Relaxed structures: Fm-3m LiCl(100) on Fm-3m NaCl(100)

5 cells of LiCl(100) on 4 of NaCl(100), with [031] along [011]; the film is strained by −2.3% and −2.3% in the plane and +1.8% along its normal. The learned potential PET-MAD placed the film on the substrate, for up to three pairs of terminations. DFT then relaxed up to 6 Å on each side of the interface, with the rest of the substrate held and the rest of the film rigid, and the same atoms of each slab alone.

The interface (68 Cl, 40 Li and 28 Na atoms), relaxed in r2SCAN+rVV10:
136
Lattice="7.8509 0 0 0 7.8509 0 0 0 51.2" pbc="T T F"
Cl 1.966 1.96 6.562
Cl 5.891 1.96 6.562
Cl 1.966 5.886 6.562
Cl 5.891 5.886 6.562
Na 0.003 3.925 6.668
Na 3.929 3.925 6.668
Na 0.003 7.85 6.668
Na 3.929 7.85 6.668
Cl 0.003 -0.001 9.407
Cl 3.928 -0.001 9.407
Na 1.974 1.968 9.376
Na 5.899 1.968 9.376
Cl 0.003 3.925 9.407
Cl 3.928 3.925 9.407
Na 1.974 5.893 9.376
Na 5.899 5.893 9.376
Na 0 0 12.174
Na 3.926 0 12.174
Cl 1.963 1.963 12.174
Cl 5.888 1.963 12.174
Na 0 3.926 12.174
Na 3.926 3.926 12.174
Cl 1.963 5.888 12.174
Cl 5.888 5.888 12.174
Cl 0 0 14.95
Cl 3.926 0 14.95
Na 1.963 1.963 14.95
Na 5.888 1.963 14.95
Cl 0 3.926 14.95
Cl 3.926 3.926 14.95
Na 1.963 5.888 14.95
Na 5.888 5.888 14.95
Na 0 0 17.725
Na 3.926 0 17.725
Cl 1.963 1.963 17.725
Cl 5.888 1.963 17.725
Na 0 3.926 17.725
Na 3.926 3.926 17.725
Cl 1.963 5.888 17.725
Cl 5.888 5.888 17.725
Cl 3.943 0.013 20.508
Cl 7.846 0.017 20.501
Na 1.971 1.962 20.51
Na 5.89 1.96 20.526
Cl 3.943 3.914 20.498
Cl 7.845 3.915 20.496
Na 1.97 5.895 20.501
Na 5.892 5.893 20.511
Na 0.003 3.96 23.249
Cl 1.984 5.887 23.224
Na 0.045 0.018 23.282
Cl 1.963 1.958 23.255
Na 3.896 3.916 23.267
Cl 5.917 5.893 23.251
Na 3.951 7.806 23.307
Cl 5.876 1.974 23.524
Li 5.782 1.965 26.035
Cl 0.262 1.105 26.412
Cl 3.43 2.803 26.436
Cl 6.6 4.297 26.449
Cl 4.904 7.463 26.388
Cl 1.822 5.874 26.634
Li 2.584 0.402 26.699
Li 1.095 3.508 26.72
Li 4.187 5.138 26.718
Li 7.297 6.63 26.699
Li 6.548 4.258 29.05
Cl 2.612 0.406 29.118
Li 0.221 1.164 29.079
Cl 5.762 1.949 29.096
Li 3.456 2.741 29.053
Cl 1.061 3.498 29.127
Cl 4.211 5.111 29.125
Li 1.828 5.881 29.088
Cl 7.304 6.658 29.12
Li 4.97 7.501 29.079
Li 2.621 0.385 31.681
Cl 0.265 1.17 31.681
Li 5.761 1.955 31.681
Cl 3.406 2.74 31.681
Li 1.05 3.525 31.681
Cl 6.546 4.31 31.681
Li 4.191 5.095 31.681
Cl 1.835 5.88 31.681
Li 7.331 6.665 31.681
Cl 4.976 7.451 31.681
Cl 2.621 0.385 34.269
Li 0.265 1.17 34.269
Cl 5.761 1.955 34.269
Li 3.406 2.74 34.269
Cl 1.05 3.525 34.269
Li 6.546 4.31 34.269
Cl 4.191 5.095 34.269
Li 1.835 5.88 34.269
Cl 7.331 6.665 34.269
Li 4.976 7.451 34.269
Li 2.621 0.385 36.856
Cl 0.265 1.17 36.856
Li 5.761 1.955 36.856
Cl 3.406 2.74 36.856
Li 1.05 3.525 36.856
Cl 6.546 4.31 36.856
Li 4.191 5.095 36.856
Cl 1.835 5.88 36.856
Li 7.331 6.665 36.856
Cl 4.976 7.451 36.856
Cl 2.621 0.385 39.444
Li 0.265 1.17 39.444
Cl 5.761 1.955 39.444
Li 3.406 2.74 39.444
Cl 1.05 3.525 39.444
Li 6.546 4.31 39.444
Cl 4.191 5.095 39.444
Li 1.835 5.88 39.444
Cl 7.331 6.665 39.444
Li 4.976 7.451 39.444
Cl 0.265 1.168 42.001
Cl 3.405 2.738 42.001
Cl 6.546 4.308 42.001
Cl 1.835 5.878 42.001
Cl 4.976 7.448 42.001
Li 2.628 0.387 42.068
Li 5.768 1.958 42.068
Li 1.057 3.528 42.068
Li 4.198 5.098 42.068
Li 7.338 6.668 42.068
Li 0.268 1.17 44.453
Li 3.409 2.74 44.453
Li 6.549 4.31 44.453
Li 1.839 5.881 44.453
Li 4.979 7.451 44.453
Cl 2.622 0.382 44.638
Cl 5.763 1.952 44.638
Cl 1.052 3.523 44.638
Cl 4.192 5.093 44.638
Cl 7.333 6.663 44.638

The strained slab of Fm-3m LiCl(100) alone (40 Cl and 40 Li atoms), relaxed in r2SCAN+rVV10:
80
Lattice="7.8509 0 0 0 7.8509 0 0 0 32" pbc="T T F"
Cl 0.269 1.166 6.921
Cl 3.406 2.737 6.922
Cl 6.546 4.308 6.923
Cl 1.836 5.878 6.923
Cl 4.977 7.446 6.92
Li 2.62 0.383 7.117
Li 5.765 1.948 7.112
Li 1.058 3.521 7.119
Li 4.193 5.096 7.118
Li 7.331 6.663 7.117
Li 0.264 1.171 9.49
Li 3.41 2.739 9.481
Li 6.546 4.306 9.472
Li 1.837 5.881 9.47
Li 4.978 7.454 9.49
Cl 2.621 0.383 9.562
Cl 5.761 1.954 9.566
Cl 1.05 3.523 9.561
Cl 4.191 5.093 9.562
Cl 7.332 6.665 9.561
Li 2.621 0.385 12.123
Cl 0.265 1.17 12.123
Li 5.761 1.955 12.123
Cl 3.406 2.74 12.123
Li 1.05 3.525 12.123
Cl 6.546 4.31 12.123
Li 4.191 5.095 12.123
Cl 1.835 5.88 12.123
Li 7.331 6.665 12.123
Cl 4.976 7.451 12.123
Cl 2.621 0.385 14.71
Li 0.265 1.17 14.71
Cl 5.761 1.955 14.71
Li 3.406 2.74 14.71
Cl 1.05 3.525 14.71
Li 6.546 4.31 14.71
Cl 4.191 5.095 14.71
Li 1.835 5.88 14.71
Cl 7.331 6.665 14.71
Li 4.976 7.451 14.71
Li 2.621 0.385 17.298
Cl 0.265 1.17 17.298
Li 5.761 1.955 17.298
Cl 3.406 2.74 17.298
Li 1.05 3.525 17.298
Cl 6.546 4.31 17.298
Li 4.191 5.095 17.298
Cl 1.835 5.88 17.298
Li 7.331 6.665 17.298
Cl 4.976 7.451 17.298
Cl 2.621 0.385 19.885
Li 0.265 1.17 19.885
Cl 5.761 1.955 19.885
Li 3.406 2.74 19.885
Cl 1.05 3.525 19.885
Li 6.546 4.31 19.885
Cl 4.191 5.095 19.885
Li 1.835 5.88 19.885
Cl 7.331 6.665 19.885
Li 4.976 7.451 19.885
Cl 0.265 1.168 22.443
Cl 3.405 2.738 22.443
Cl 6.546 4.308 22.443
Cl 1.835 5.878 22.443
Cl 4.976 7.448 22.443
Li 2.628 0.387 22.509
Li 5.768 1.958 22.509
Li 1.057 3.528 22.509
Li 4.198 5.098 22.509
Li 7.338 6.668 22.509
Li 0.268 1.17 24.895
Li 3.409 2.74 24.895
Li 6.549 4.31 24.895
Li 1.839 5.881 24.895
Li 4.979 7.451 24.895
Cl 2.622 0.382 25.08
Cl 5.763 1.952 25.08
Cl 1.052 3.523 25.08
Cl 4.192 5.093 25.08
Cl 7.333 6.663 25.08
